Relaxed surfaces of PdTiF6 (R-3)

Miller indices refer to the conventional cell with roughly a = 5.4 Å, c = 14.1 Å. A slab's termination, or an adsorbate's site, needn't be the most stable one. Unless it was free, the lattice is the bulk crystal's, which may come from another functional.

A (10-11) slab (48 F, 8 Pd and 8 Ti atoms, net moment 4 μB), relaxed in r2SCAN:
64
Lattice="5.1525 0 0 0 9.8679 0 0 0 31.7184" pbc="T T F"
F 0.495 3.739 7.97
F 2.465 6.745 8.112
F 3.85 9.013 8.07
F 3.854 1.944 8.638
Pd 5.142 0.471 8.789
F 1.268 8.867 8.803
Ti 2.829 7.922 9.347
F 3.432 4.517 9.375
Ti 4.805 3.452 9.481
F 1.149 1.854 9.693
F 4.424 7.157 9.898
F 0.733 4.517 10.544
F 3.143 9.479 10.481
F 1.928 7.179 10.795
F 4.196 2.534 11.065
Pd 2.471 1.35 11.52
Pd 0.128 6.272 11.652
F 0.776 0.168 12.116
F 3.498 5.186 12.256
F 1.92 3.072 12.732
F 4.478 7.952 12.742
F 3.591 0.579 13.245
F 1.098 5.491 13.386
Ti 5.101 9.44 13.695
Ti 2.633 4.468 13.753
F 1.484 8.437 14.126
F 4.151 3.462 14.16
F 0.674 1.005 14.656
F 3.27 5.925 14.752
F 4.255 8.802 15.236
F 1.794 3.792 15.288
Pd 2.533 7.638 15.84
Pd 0.043 2.677 15.879
F 0.783 6.523 16.431
F 3.474 1.513 16.483
F 4.459 4.39 16.966
F 1.902 9.309 17.063
F 1.093 1.878 17.593
F 3.578 6.853 17.559
Ti 2.628 0.874 18.024
Ti 5.096 5.846 17.965
F 1.479 4.824 18.333
F 4.138 9.736 18.473
F 3.251 2.362 18.977
F 0.656 7.243 18.987
F 4.23 5.129 19.463
F 1.8 0.279 19.602
Pd 2.448 4.043 20.066
Pd 0.105 8.965 20.198
F 3.533 7.781 20.654
F 0.648 3.135 20.924
F 4.586 0.836 21.237
F 1.843 5.798 21.175
F 3.305 3.158 21.82
F 1.427 8.46 22.026
Ti 2.924 6.863 22.237
F 4.297 5.798 22.343
Ti 4.9 2.393 22.371
F 1.308 1.448 22.916
Pd 2.587 9.844 22.929
F 3.875 8.371 23.081
F 3.878 1.302 23.649
F 0.112 3.569 23.606
F 2.082 6.576 23.748

A (10-11) slab (24 F, 4 Pd and 4 Ti atoms), relaxed in r2SCAN with the first 16 atoms held:
32
Lattice="5.1525 0 0 -2.5762 4.934 0 0 0 31.1457" pbc="T T F"
F -0.689 1.694 11.605
F -1.526 4.148 12.17
Ti 0 3.14 12.578
F 1.526 2.131 12.986
F 0.689 4.585 13.552
F -0.837 2.491 14.125
Pd 2.576 1.345 14.706
F 0.837 0.199 15.287
F 1.887 3.039 15.859
F 3.627 0.559 16.425
Ti 2.576 4.485 16.833
F -1.05 3.476 17.241
F 0.689 0.996 17.807
F 1.74 3.836 18.379
Pd 0 2.69 18.96
F 3.413 1.545 19.541
F 2.712 1.494 6.741
F 1.079 2.878 8.231
Ti 2.583 1.955 8.417
F 4.147 0.903 8.8
F -1.71 3.426 9.102
F 1.817 0.976 9.789
Pd 0.002 0.016 10.436
F 0.866 3.773 11.045
F -0.682 4.391 20.094
F 1.068 1.935 20.681
Ti 2.567 0.894 21.088
F 1.541 4.844 21.497
F 3.283 2.314 22.095
F 1.695 0.209 22.586
Pd 2.539 3.999 23.205
F 1.047 3.173 24.135

A (0001) slab (36 F, 6 Pd and 6 Ti atoms), relaxed in r2SCAN:
48
Lattice="5.1525 0 0 0 8.9244 0 0 0 28.8133" pbc="T T F"
F 4.328 5.017 8.271
F 3.574 2.203 8.491
Pd 2.674 3.987 8.508
F 1.922 0.141 8.58
F 1.63 5.696 8.625
F 4.737 7.528 8.631
F 1.198 2.749 8.85
Ti 0.027 6.142 9.611
Ti 2.34 1.361 9.759
F 3.611 6.142 10.633
F 0.481 4.589 10.676
F 3.285 0.119 10.766
F 0.908 7.23 10.827
F 0.878 1.337 10.881
F 3.19 2.663 10.927
Pd 5.049 2.971 11.993
Pd 2.623 7.444 12.082
F 4.458 1.338 13.291
F 1.651 3.27 13.277
F 4.057 4.397 13.261
F 4.365 7.612 13.307
F 1.9 5.891 13.384
F 1.551 8.837 13.354
Ti 2.568 4.46 14.397
Ti 5.144 8.922 14.397
F 3.585 0.083 15.439
F 3.237 3.029 15.409
F 0.771 1.308 15.486
F 1.079 4.523 15.532
F 3.485 5.65 15.516
F 0.678 7.582 15.502
Pd 2.514 1.476 16.711
Pd 0.087 5.949 16.8
F 1.947 6.257 17.867
F 4.258 7.583 17.912
F 4.228 1.69 17.966
F 1.851 8.801 18.027
F 4.655 4.331 18.117
F 1.526 2.778 18.16
Ti 2.796 7.559 19.034
Ti 5.109 2.778 19.183
F 3.939 6.172 19.943
F 0.399 1.392 20.163
F 3.507 3.224 20.168
F 3.214 8.78 20.213
Pd 2.463 4.933 20.285
F 1.563 6.717 20.302
F 0.809 3.903 20.522

A (01-12) slab (36 F, 6 Pd and 6 Ti atoms), relaxed in r2SCAN:
48
Lattice="5.5661 0 0 0 10.305 0 0 0 25.708" pbc="T T F"
F 0.258 0.742 7.417
F 0.258 5.895 7.417
F 4.959 3.639 8.575
F 1.99 4.244 8.555
F 4.959 8.792 8.575
F 1.99 9.396 8.555
Ti 0.404 0.019 9.029
Ti 0.404 5.171 9.029
Pd 3.199 2.59 9.147
Pd 3.199 7.743 9.147
F 4.371 0.868 9.593
F 1.44 1.495 9.617
F 4.371 6.02 9.593
F 1.44 6.648 9.617
F 0.585 4.492 10.813
F 0.585 9.644 10.813
F 3.387 3.306 11.127
F 3.387 8.459 11.127
F 2.619 1.061 12.335
F 5.174 1.746 12.348
F 2.619 6.213 12.335
F 5.174 6.898 12.348
Pd 0.796 0 12.854
Ti 3.579 2.576 12.854
Pd 0.796 5.152 12.854
Ti 3.579 7.729 12.854
F 1.985 3.407 13.36
F 4.539 4.092 13.373
F 1.985 8.559 13.36
F 4.539 9.244 13.373
F 3.772 1.846 14.581
F 3.772 6.999 14.581
F 1.007 0.661 14.895
F 1.007 5.813 14.895
F 0.153 3.657 16.091
F 2.788 4.285 16.115
F 0.153 8.81 16.091
F 2.788 9.437 16.115
Pd 3.96 2.562 16.561
Pd 3.96 7.715 16.561
Ti 1.188 5.134 16.679
Ti 1.188 10.286 16.679
F 2.2 1.513 17.132
F 2.2 6.666 17.133
F 5.169 0.909 17.153
F 5.168 6.061 17.153
F 1.334 4.41 18.291
F 1.334 9.563 18.291

A (2-1-16) slab (72 F, 12 Pd and 12 Ti atoms), relaxed in r2SCAN:
96
Lattice="8.9244 0 0 -2.9748 13.9542 0 0 0 27.045" pbc="T T F"
F 1.04 3.981 7.468
F 4.015 10.959 7.468
F 2.621 2.293 8.818
F 5.595 9.27 8.817
F 0.003 2.086 9.033
F 2.978 9.063 9.033
Ti 1.341 3.461 9.132
Ti 4.315 10.438 9.131
F 6.009 1.572 9.156
F 0.06 8.549 9.156
Pd 8.687 0.046 9.354
F 2.537 4.948 9.37
Pd 2.738 7.023 9.354
F 5.511 11.925 9.37
F -0.174 4.723 9.622
F 2.8 11.7 9.622
F 4.349 6.973 10.692
F -1.6 13.95 10.692
F 4.621 0.036 10.809
F -1.328 7.013 10.809
F 7.304 0.268 10.888
Ti 5.835 1.506 10.924
Pd 7.286 5.015 10.885
F 1.354 7.245 10.888
Ti -0.115 8.483 10.924
Pd 1.337 11.992 10.885
F 1.438 3.174 11.042
F 4.413 10.151 11.041
F 4.409 2.667 11.139
F 7.013 3.03 11.058
F -1.541 9.644 11.139
F 1.063 10.007 11.058
F 3.139 5.243 12.229
F 5.808 5.337 12.175
F 6.114 12.22 12.228
F -0.142 12.314 12.175
Pd 2.893 3.124 12.623
Ti 4.387 6.595 12.604
Pd 5.868 10.101 12.623
Ti -1.562 13.572 12.604
F 0.056 5.346 12.744
F 3.031 12.324 12.744
F 2.701 0.958 12.84
F 6.05 1.319 12.8
F 5.675 7.936 12.84
F 0.1 8.296 12.8
F 0.103 0.899 12.909
F 3.078 7.876 12.909
F 1.384 3.543 14.136
F 4.359 10.52 14.137
F 4.362 3.123 14.245
F 7.711 3.483 14.205
F -1.588 10.1 14.245
F 1.762 10.46 14.205
F 4.406 6.072 14.301
F -1.544 13.049 14.301
Pd 7.519 1.317 14.422
Ti 0.075 4.823 14.441
Pd 1.569 8.294 14.422
Ti 3.05 11.801 14.441
F 1.323 6.176 14.816
F 4.298 13.153 14.817
F 7.579 6.082 14.87
F 1.629 13.059 14.87
F 6.003 1.775 15.906
F 0.054 8.752 15.906
F 0.049 1.267 16.004
F 3.399 1.411 15.987
F 3.024 8.244 16.003
F 6.373 8.388 15.987
Ti 4.577 2.936 16.121
Ti -1.372 9.913 16.121
F 3.108 4.174 16.157
F 5.79 4.406 16.236
Pd 6.1 6.404 16.16
F 6.083 11.151 16.157
F -0.159 11.383 16.236
Pd 0.151 13.381 16.16
F 0.113 4.446 16.353
F 3.088 11.423 16.353
F 4.637 6.695 17.423
F -1.313 13.673 17.423
Pd 1.724 4.396 17.691
F 1.926 6.471 17.675
Pd 4.699 11.373 17.691
F 4.9 13.448 17.675
Ti 0.147 0.981 17.914
F 4.402 2.87 17.889
Ti 3.122 7.958 17.913
F -1.547 9.846 17.889
F 1.484 2.356 18.012
F 4.459 9.333 18.012
F 7.791 2.148 18.228
F 1.842 9.125 18.227
F 0.448 0.46 19.577
F 3.422 7.438 19.577
